Relaxed structures: Fm-3m CaF2(110) on Pnma CaTiO3(100)

2 cells of CaF2(110) on 1 of CaTiO3(100), with [001] along [001]; the film is strained by −0.7% and −1.2% in the plane and +0.9% along its normal. The learned potential PET-MAD placed the film on the substrate, for up to three pairs of terminations. DFT then relaxed up to 6 Å on each side of the interface, with the rest of the substrate held and the rest of the film rigid, and the same atoms of each slab alone.

The interface (34 Ca, 40 F, 42 O and 14 Ti atoms), relaxed in r2SCAN+rVV10:
130
Lattice="5.3625 0 0 0 7.62 0 0 0 51.2" pbc="T T F"
O 3.659 0.098 6.726
O 3.659 3.716 6.722
O 0.365 1.906 7.378
Ca 2.693 5.717 7.482
O 5.293 5.716 7.603
Ti 5.133 0.077 7.675
Ti 5.133 3.736 7.673
Ca 2.589 1.908 7.798
O 1.648 4.031 8.744
O 1.648 7.401 8.744
O 4.328 0.264 9.297
O 4.329 3.547 9.297
Ca 0.031 5.715 10.13
O 2.291 1.906 10.273
Ti 2.605 3.816 10.334
Ti 2.604 7.617 10.334
O 3.076 5.715 10.431
Ca 5.276 1.905 10.658
O 1.119 4.124 11.501
O 1.119 7.306 11.501
O 3.803 0.304 11.945
O 3.803 3.506 11.945
Ca 2.637 5.715 12.863
O 0.408 1.905 12.989
Ti 0 0 13.088
Ti 0 3.81 13.088
O 4.954 5.715 13.187
Ca 2.725 1.905 13.313
O 1.559 4.114 14.23
O 1.559 7.316 14.23
O 4.24 0.304 14.667
O 4.24 3.506 14.667
Ca 0.044 5.715 15.585
O 2.273 1.905 15.711
Ti 2.681 0 15.81
Ti 2.681 3.81 15.81
O 3.089 5.715 15.909
Ca 5.319 1.905 16.035
O 1.122 4.114 16.953
O 1.122 7.316 16.953
O 3.803 0.304 17.389
O 3.803 3.506 17.389
Ca 2.637 5.715 18.307
O 0.408 1.905 18.433
Ti 0 0 18.532
Ti 0 3.81 18.532
O 4.954 5.715 18.631
Ca 2.725 1.905 18.757
O 1.54 4.088 19.654
O 1.54 7.342 19.654
O 4.232 0.287 20.141
O 4.232 3.523 20.141
Ca 0.044 5.714 20.927
O 2.328 1.905 21.169
Ti 2.742 3.815 21.304
O 3.034 5.715 21.318
Ti 2.742 7.612 21.303
Ca 0.041 1.904 21.355
O 0.963 4.048 22.235
O 0.963 7.382 22.235
O 3.592 0.182 22.971
O 3.592 3.629 22.971
O 0.051 1.906 23.812
Ti 0.1 3.865 23.794
Ti 0.099 7.564 23.794
Ca 2.712 5.716 24.107
O 4.965 5.715 24.066
Ca 2.625 1.905 24.343
O 1.516 3.894 24.901
O 1.516 7.537 24.901
F 2.949 1.906 26.629
F 2.948 5.717 26.806
F 0.336 1.907 27.144
Ca 1.554 3.844 27.158
F 0.302 5.717 27.17
Ca 1.554 7.59 27.157
F 2.94 0.033 28.931
Ca 4.306 1.907 28.924
F 2.94 3.781 28.931
Ca 4.268 5.717 28.911
F 0.235 3.815 29.048
F 0.235 7.619 29.048
Ca 1.601 0.003 30.916
F 0.26 1.907 30.908
F 2.957 1.907 30.883
Ca 1.601 3.811 30.916
F 0.254 5.717 30.908
F 2.949 5.717 30.866
F 0.273 0.003 32.827
F 2.94 0.002 32.828
Ca 4.288 1.908 32.828
F 0.273 3.812 32.827
F 2.94 3.812 32.828
Ca 4.288 5.718 32.828
Ca 1.607 0.003 34.763
F 0.259 1.907 34.763
F 2.954 1.907 34.762
Ca 1.607 3.813 34.763
F 0.259 5.717 34.763
F 2.954 5.717 34.762
F 0.273 0.003 36.697
F 2.94 0.002 36.698
Ca 4.288 1.908 36.698
F 0.273 3.812 36.697
F 2.94 3.812 36.698
Ca 4.288 5.718 36.698
Ca 1.607 0.003 38.633
F 0.259 1.907 38.633
F 2.954 1.907 38.632
Ca 1.607 3.813 38.633
F 0.259 5.717 38.633
F 2.954 5.717 38.632
Ca 4.289 1.907 40.547
Ca 4.289 5.717 40.547
F 0.278 0.001 40.58
F 2.94 0.001 40.58
F 0.278 3.811 40.58
F 2.94 3.811 40.58
F 0.265 1.904 42.481
F 2.946 1.904 42.483
F 0.265 5.714 42.481
F 2.946 5.714 42.483
Ca 1.606 -0.001 42.581
Ca 1.606 3.809 42.581
Ca 4.288 1.903 44.276
Ca 4.288 5.713 44.276
F 0.211 3.809 44.456
F 3.004 3.808 44.46
F 0.211 7.619 44.456
F 3.004 7.618 44.46

The strained slab of Fm-3m CaF2(110) alone (20 Ca and 40 F atoms), relaxed in r2SCAN+rVV10:
60
Lattice="5.3625 0 0 0 7.62 0 0 0 30.72" pbc="T T F"
F 0.345 1.907 6.654
F 2.922 1.907 6.654
F 0.345 5.717 6.654
F 2.923 5.717 6.654
Ca 1.634 0.002 6.817
Ca 1.634 3.812 6.817
Ca 4.315 1.908 8.523
Ca 4.315 5.718 8.523
F 0.293 0.003 8.618
F 2.974 0.003 8.618
F 0.293 3.813 8.618
F 2.974 3.813 8.618
F 0.285 1.909 10.519
F 2.981 1.908 10.519
F 0.285 5.718 10.519
F 2.982 5.718 10.519
Ca 1.633 0.004 10.551
Ca 1.633 3.814 10.551
F 0.298 0.004 12.457
F 2.965 0.004 12.458
Ca 4.314 1.91 12.458
F 0.298 3.814 12.457
F 2.965 3.814 12.458
Ca 4.314 5.72 12.458
Ca 1.632 0.005 14.393
F 0.284 1.909 14.393
F 2.979 1.909 14.392
Ca 1.632 3.815 14.393
F 0.284 5.719 14.393
F 2.979 5.719 14.392
F 0.298 0.004 16.328
F 2.965 0.004 16.328
Ca 4.314 1.91 16.328
F 0.298 3.814 16.328
F 2.965 3.814 16.328
Ca 4.314 5.72 16.328
Ca 1.632 0.005 18.263
F 0.284 1.909 18.263
F 2.979 1.909 18.262
Ca 1.632 3.815 18.263
F 0.284 5.719 18.263
F 2.979 5.719 18.262
F 0.303 0.003 20.21
F 2.965 0.003 20.21
Ca 4.314 1.909 20.178
F 0.303 3.813 20.21
F 2.965 3.813 20.21
Ca 4.314 5.719 20.178
F 0.29 1.906 22.111
F 2.971 1.906 22.113
F 0.29 5.716 22.111
F 2.971 5.716 22.113
Ca 1.631 0.001 22.211
Ca 1.631 3.811 22.211
Ca 4.313 1.905 23.906
Ca 4.313 5.715 23.906
F 0.236 0.001 24.087
F 3.029 0 24.09
F 0.236 3.811 24.087
F 3.029 3.81 24.09
